Relaxed surfaces of BiISe2Sr4 (I4/mmm)

Miller indices refer to the conventional cell with roughly a = 6.5 Å, c = 12.8 Å. A slab's termination, or an adsorbate's site, needn't be the most stable one. Unless it was free, the lattice is the bulk crystal's, which may come from another functional.

A (100) slab (4 Bi, 4 I, 8 Se and 16 Sr atoms), relaxed in r2SCAN:
32
Lattice="6.5445 0 0 0 13.2144 0 0 0 25.2168" pbc="T T F"
I 0 6.607 7.321
Bi 0 0 7.442
Sr 3.272 0 7.439
Se 3.272 3.429 7.86
Sr 3.272 6.607 7.886
Se 3.272 9.786 7.86
Sr 0 3.171 7.967
Sr 0 10.043 7.967
Sr 0 0 10.829
I 3.272 0 10.883
Se 0 3.317 11.016
Sr 3.272 3.413 10.993
Sr 0 6.607 10.961
Sr 3.272 9.801 10.993
Se 0 9.898 11.016
Bi 3.272 6.607 11.096
Bi 0 0 14.121
Sr 0 3.194 14.223
Se 3.272 3.29 14.2
Se 3.272 9.924 14.2
Sr 0 10.021 14.223
Sr 3.272 0 14.256
I 0 6.607 14.334
Sr 3.272 6.607 14.388
Sr 0 0 17.331
Sr 3.272 3.436 17.25
Sr 3.272 9.779 17.25
Se 0 3.178 17.357
Se 0 10.036 17.357
Sr 0 6.607 17.777
Bi 3.272 6.607 17.775
I 3.272 0 17.896

A (001) slab (2 Bi, 2 I, 4 Se and 8 Sr atoms), relaxed in r2SCAN with the first 8 atoms held:
16
Lattice="6.5445 0 0 0 6.5445 0 0 0 25.429" pbc="T T F"
I 0 0 11.122
Sr 3.272 0 11.122
Sr 0 3.272 11.122
Bi 3.272 3.272 11.122
Sr 3.272 3.272 14.307
Se 3.272 0 14.425
Se 0 3.272 14.425
Sr 0 0 14.544
Sr 0 0 7.757
Se 3.272 0 7.874
Se 0 3.272 7.874
Sr 3.272 3.272 7.923
Sr 3.272 0 17.509
Sr 0 3.272 17.509
I 3.272 3.272 17.825
Bi 0 0 17.898

A (101) slab (6 Bi, 6 I, 12 Se and 24 Sr atoms), relaxed in r2SCAN:
48
Lattice="6.5445 0 0 0 14.7463 0 0 0 32.994" pbc="T T F"
I 0 6.259 7.276
Sr 3.272 6.361 7.961
Se 3.272 8.829 9.442
Sr 3.272 1.39 9.547
Se 0 1.551 9.466
Sr 0 8.818 9.602
Sr 0 4.386 10.392
Bi 0 11.86 10.421
Bi 3.272 4.462 10.481
Sr 3.272 11.786 10.508
Sr 0 14.631 12.031
Sr 3.272 7.23 12.192
Se 0 7.344 12.226
Se 3.272 14.735 12.203
I 0 3.056 13.509
I 3.272 10.386 13.539
Sr 0 10.471 13.523
Sr 3.272 3.001 13.562
Se 3.272 5.927 15.039
Se 0 13.342 15.043
Sr 0 6.061 15.118
Sr 3.272 13.431 15.116
Sr 0 1.538 16.46
Bi 3.272 1.555 16.513
Bi 0 8.946 16.481
Sr 3.272 8.963 16.534
Sr 3.272 4.44 17.876
Sr 0 11.817 17.878
Se 0 4.574 17.955
Se 3.272 11.906 17.951
Sr 0 7.5 19.432
Sr 3.272 0.03 19.471
I 0 0.116 19.455
I 3.272 7.445 19.485
Se 3.272 3.157 20.768
Sr 0 3.271 20.802
Se 0 10.512 20.791
Sr 3.272 10.617 20.963
Bi 0 6.039 22.513
Sr 0 13.461 22.486
Sr 3.272 6.115 22.602
Bi 3.272 13.388 22.573
Sr 3.272 1.683 23.392
Sr 0 9.112 23.447
Se 3.272 8.95 23.528
Se 0 1.672 23.552
Sr 0 4.141 25.033
I 3.272 4.243 25.719

A (105) slab (5 Bi, 5 I, 10 Se and 20 Sr atoms), relaxed in r2SCAN with the first 19 atoms held:
40
Lattice="6.5445 0 0 -3.2723 17.645 0 0 0 29.491" pbc="T T F"
Se 0 0.677 11.989
Sr 0 7.982 12.601
I 3.272 7.982 12.601
Se 0 15.288 13.214
Sr 3.272 15.332 13.323
Bi 0 4.948 13.827
Sr 3.272 4.948 13.827
Sr 0 12.209 14.33
Se 3.272 12.254 14.439
Sr 0 1.914 15.052
I 3.272 1.914 15.052
Se 0 9.219 15.664
Sr 3.272 9.264 15.774
Sr 0 16.525 16.277
Bi 3.272 16.525 16.277
Sr 0 6.141 16.78
Se 3.272 6.185 16.89
I 0 13.491 17.502
Sr 3.272 13.491 17.502
I 0 2.925 7.622
Sr 3.272 2.498 8.152
Bi 0 17.009 8.629
Sr 3.272 17.262 9.072
I 3.272 14.097 10.023
Sr 0 14.114 10.366
Se 3.272 3.524 10.889
Sr 0 3.499 11.013
Bi 0 10.938 11.118
Sr 3.272 11.134 11.607
Sr 3.272 0.512 11.848
Se 0 3.222 17.949
Sr 3.272 3.344 18.131
Bi 3.272 10.42 18.863
Sr 0 0.313 19.148
Se 3.272 0.356 19.141
Sr 0 10.546 19.115
Se 3.272 15.114 20.346
Sr 0 15.158 20.501
Sr 3.272 12.334 21.484
Se 0 12.383 21.601
